Relaxed surfaces of YbPtSi (Pnma)

Miller indices refer to the conventional cell with roughly a = 7.1 Å, b = 4.4 Å, c = 7.2 Å. A slab's termination, or an adsorbate's site, needn't be the most stable one. Unless it was free, the lattice is the bulk crystal's, which may come from another functional.

A (101) slab (8 Pt, 8 Si and 8 Yb atoms), relaxed in RPBE:
24
Lattice="4.3495 0 0 0 10.2508 0 0 0 23.5112" pbc="T T F"
Yb 1.087 4.262 7.565
Yb 3.262 9.394 7.602
Si 3.262 2.2 7.953
Pt 1.087 7.3 8.059
Si 3.262 6.369 8.521
Pt 1.087 1.225 8.559
Pt 3.262 4.159 9.682
Si 1.087 9.194 9.697
Si 1.087 3.108 10.501
Yb 3.262 1.017 10.74
Pt 3.262 8.329 10.747
Yb 1.087 6.204 10.803
Yb 3.262 4.047 12.708
Pt 1.087 1.921 12.764
Yb 1.087 9.234 12.772
Si 3.262 7.143 13.01
Si 3.262 1.057 13.814
Pt 1.087 6.092 13.829
Si 1.087 3.882 14.99
Pt 3.262 9.026 14.952
Pt 3.262 2.951 15.452
Si 1.087 8.051 15.558
Yb 1.087 0.857 15.909
Yb 3.262 5.988 15.946

A (101) slab with H added as an adsorbate (1 H, 16 Pt, 16 Si and 16 Yb atoms), relaxed in RPBE with the first 24 atoms held:
49
Lattice="8.699 0 0 0 10.2508 0 0 0 23.5112" pbc="T T F"
Yb 1.087 4.262 6.315
Yb 5.437 4.262 6.315
Yb 3.262 9.394 6.352
Yb 7.612 9.394 6.352
Si 3.262 2.2 6.703
Si 7.612 2.2 6.703
Pt 1.087 7.3 6.809
Pt 5.437 7.3 6.809
Pt 1.087 1.225 7.309
Pt 5.437 1.225 7.309
Si 3.262 6.369 7.271
Si 7.612 6.369 7.271
Pt 3.262 4.159 8.432
Pt 7.612 4.159 8.432
Si 1.087 9.194 8.447
Si 5.437 9.194 8.447
Si 1.087 3.108 9.251
Si 5.437 3.108 9.251
Yb 3.262 1.017 9.49
Yb 7.612 1.017 9.49
Pt 3.262 8.329 9.497
Pt 7.612 8.329 9.497
Yb 1.087 6.204 9.553
Yb 5.437 6.204 9.553
Pt 1.087 1.891 11.513
Pt 5.437 1.929 11.511
Yb 3.243 4.045 11.465
Yb 7.631 4.045 11.465
Yb 1.087 9.214 11.546
Yb 5.437 9.241 11.523
Si 3.275 7.138 11.753
Si 7.598 7.138 11.753
Si 3.272 1.068 12.577
Si 7.601 1.068 12.577
Pt 5.437 6.093 12.589
Pt 1.087 6.152 12.592
Si 5.437 3.898 13.742
Pt 3.265 9.035 13.74
Pt 7.609 9.035 13.74
Si 1.087 3.958 13.784
Pt 3.256 2.988 14.207
Pt 7.618 2.988 14.207
Si 5.437 8.046 14.288
Si 1.087 8.103 14.348
Yb 1.087 0.92 14.654
Yb 5.437 0.862 14.65
Yb 3.254 6.017 14.729
Yb 7.62 6.017 14.729
H 1.087 7.145 15.637

A (101) slab with H added as an adsorbate (1 H, 16 Pt, 16 Si and 16 Yb atoms), relaxed in RPBE with the first 24 atoms held:
49
Lattice="8.699 0 0 0 10.2508 0 0 0 23.5112" pbc="T T F"
Yb 1.087 4.262 6.315
Yb 5.437 4.262 6.315
Yb 3.262 9.394 6.352
Yb 7.612 9.394 6.352
Si 3.262 2.2 6.703
Si 7.612 2.2 6.703
Pt 1.087 7.3 6.809
Pt 5.437 7.3 6.809
Pt 1.087 1.225 7.309
Pt 5.437 1.225 7.309
Si 3.262 6.369 7.271
Si 7.612 6.369 7.271
Pt 3.262 4.159 8.432
Pt 7.612 4.159 8.432
Si 1.087 9.194 8.447
Si 5.437 9.194 8.447
Si 1.087 3.108 9.251
Si 5.437 3.108 9.251
Yb 3.262 1.017 9.49
Yb 7.612 1.017 9.49
Pt 3.262 8.329 9.497
Pt 7.612 8.329 9.497
Yb 1.087 6.204 9.553
Yb 5.437 6.204 9.553
Yb 3.262 4.042 11.45
Yb 7.612 4.058 11.419
Pt 1.065 1.946 11.517
Pt 5.459 1.946 11.517
Yb 1.113 9.237 11.529
Yb 5.411 9.237 11.529
Si 3.262 7.13 11.771
Si 7.612 7.149 11.768
Si 7.612 1.007 12.541
Si 3.262 1.148 12.63
Pt 1.095 6.056 12.588
Pt 5.43 6.056 12.588
Si 1.102 3.794 13.609
Si 5.422 3.794 13.609
Pt 3.262 9.022 13.715
Pt 7.612 9.005 13.699
Pt 7.612 2.917 14.134
Si 1.088 8.021 14.293
Si 5.436 8.021 14.293
Pt 3.262 2.983 14.464
Yb 1.099 0.837 14.67
Yb 5.425 0.837 14.67
Yb 7.612 5.939 14.676
Yb 3.262 5.962 14.71
H 3.262 3.842 15.904

A (101) slab with H added as an adsorbate (1 H, 16 Pt, 16 Si and 16 Yb atoms), relaxed in RPBE with the first 24 atoms held:
49
Lattice="8.699 0 0 0 10.2508 0 0 0 23.5112" pbc="T T F"
Yb 1.087 4.262 6.315
Yb 5.437 4.262 6.315
Yb 3.262 9.394 6.352
Yb 7.612 9.394 6.352
Si 3.262 2.2 6.703
Si 7.612 2.2 6.703
Pt 1.087 7.3 6.809
Pt 5.437 7.3 6.809
Pt 1.087 1.225 7.309
Pt 5.437 1.225 7.309
Si 3.262 6.369 7.271
Si 7.612 6.369 7.271
Pt 3.262 4.159 8.432
Pt 7.612 4.159 8.432
Si 1.087 9.194 8.447
Si 5.437 9.194 8.447
Si 1.087 3.108 9.251
Si 5.437 3.108 9.251
Yb 3.262 1.017 9.49
Yb 7.612 1.017 9.49
Pt 3.262 8.329 9.497
Pt 7.612 8.329 9.497
Yb 1.087 6.204 9.553
Yb 5.437 6.204 9.553
Yb 7.612 4.072 11.446
Yb 3.262 4.049 11.467
Yb 1.095 9.249 11.519
Yb 5.429 9.249 11.519
Pt 1.099 1.951 11.553
Pt 5.426 1.951 11.553
Si 3.262 7.123 11.736
Si 7.612 7.165 11.758
Si 7.612 1.032 12.558
Si 3.262 1.076 12.57
Pt 1.084 6.116 12.567
Pt 5.44 6.116 12.567
Si 1.139 3.843 13.635
Si 5.386 3.843 13.635
Pt 3.262 8.996 13.672
Pt 7.612 9.039 13.709
Pt 7.612 2.934 14.141
Si 1.086 8.039 14.299
Si 5.438 8.039 14.299
Pt 3.262 2.901 14.401
Yb 1.104 0.845 14.702
Yb 5.42 0.845 14.702
Yb 3.262 5.926 14.663
Yb 7.612 5.954 14.663
H 3.262 1.832 15.745

A (101) slab with CH3 added as an adsorbate (1 C, 3 H, 16 Pt, 16 Si and 16 Yb atoms), relaxed in RPBE with the first 24 atoms held:
52
Lattice="8.699 0 0 0 10.2508 0 0 0 23.5112" pbc="T T F"
Yb 1.087 4.262 6.315
Yb 5.437 4.262 6.315
Yb 3.262 9.394 6.352
Yb 7.612 9.394 6.352
Si 3.262 2.2 6.703
Si 7.612 2.2 6.703
Pt 1.087 7.3 6.809
Pt 5.437 7.3 6.809
Pt 1.087 1.225 7.309
Pt 5.437 1.225 7.309
Si 3.262 6.369 7.271
Si 7.612 6.369 7.271
Pt 3.262 4.159 8.432
Pt 7.612 4.159 8.432
Si 1.087 9.194 8.447
Si 5.437 9.194 8.447
Si 1.087 3.108 9.251
Si 5.437 3.108 9.251
Yb 3.262 1.017 9.49
Yb 7.612 1.017 9.49
Pt 3.262 8.329 9.497
Pt 7.612 8.329 9.497
Yb 1.087 6.204 9.553
Yb 5.437 6.204 9.553
Pt 1.087 1.878 11.504
Pt 5.437 1.949 11.516
Yb 3.22 4.047 11.458
Yb 7.654 4.046 11.458
Yb 5.437 9.243 11.512
Yb 1.087 9.208 11.576
Si 3.268 7.134 11.744
Si 7.607 7.134 11.744
Si 3.272 1.066 12.566
Si 7.601 1.066 12.568
Pt 5.437 6.092 12.561
Pt 1.089 6.175 12.682
Si 5.437 3.856 13.67
Pt 3.256 9.042 13.736
Pt 7.617 9.041 13.742
Si 1.087 3.975 13.826
Pt 3.252 2.985 14.199
Pt 7.622 2.985 14.2
Si 5.435 8.069 14.278
Si 1.088 8.08 14.438
Yb 1.088 0.931 14.635
Yb 5.436 0.86 14.644
Yb 3.329 5.994 14.685
Yb 7.546 5.995 14.685
C 1.078 7.444 16.349
H 0.204 6.855 16.699
H 1.962 6.865 16.69
H 1.076 8.346 16.98

A (101) slab with CH3 added as an adsorbate (1 C, 3 H, 16 Pt, 16 Si and 16 Yb atoms), relaxed in RPBE with the first 24 atoms held:
52
Lattice="8.699 0 0 0 10.2508 0 0 0 23.5112" pbc="T T F"
Yb 1.087 4.262 6.315
Yb 5.437 4.262 6.315
Yb 3.262 9.394 6.352
Yb 7.612 9.394 6.352
Si 3.262 2.2 6.703
Si 7.612 2.2 6.703
Pt 1.087 7.3 6.809
Pt 5.437 7.3 6.809
Pt 1.087 1.225 7.309
Pt 5.437 1.225 7.309
Si 3.262 6.369 7.271
Si 7.612 6.369 7.271
Pt 3.262 4.159 8.432
Pt 7.612 4.159 8.432
Si 1.087 9.194 8.447
Si 5.437 9.194 8.447
Si 1.087 3.108 9.251
Si 5.437 3.108 9.251
Yb 3.262 1.017 9.49
Yb 7.612 1.017 9.49
Pt 3.262 8.329 9.497
Pt 7.612 8.329 9.497
Yb 1.087 6.204 9.553
Yb 5.437 6.204 9.553
Pt 1.087 1.889 11.511
Pt 5.437 1.939 11.513
Yb 3.231 4.048 11.457
Yb 7.642 4.048 11.457
Yb 5.437 9.239 11.512
Yb 1.087 9.21 11.573
Si 3.269 7.135 11.745
Si 7.605 7.135 11.745
Si 3.271 1.061 12.567
Si 7.602 1.061 12.567
Pt 5.437 6.09 12.565
Pt 1.087 6.17 12.664
Si 5.437 3.866 13.695
Pt 3.258 9.034 13.741
Pt 7.616 9.034 13.741
Si 1.087 3.954 13.791
Pt 3.253 2.98 14.2
Pt 7.621 2.98 14.2
Si 5.437 8.056 14.279
Si 1.087 8.082 14.436
Yb 1.087 0.926 14.645
Yb 5.437 0.856 14.641
Yb 3.318 5.992 14.693
Yb 7.556 5.992 14.693
C 1.087 7.303 16.321
H 1.087 6.195 16.427
H 0.21 7.673 16.878
H 1.964 7.673 16.878
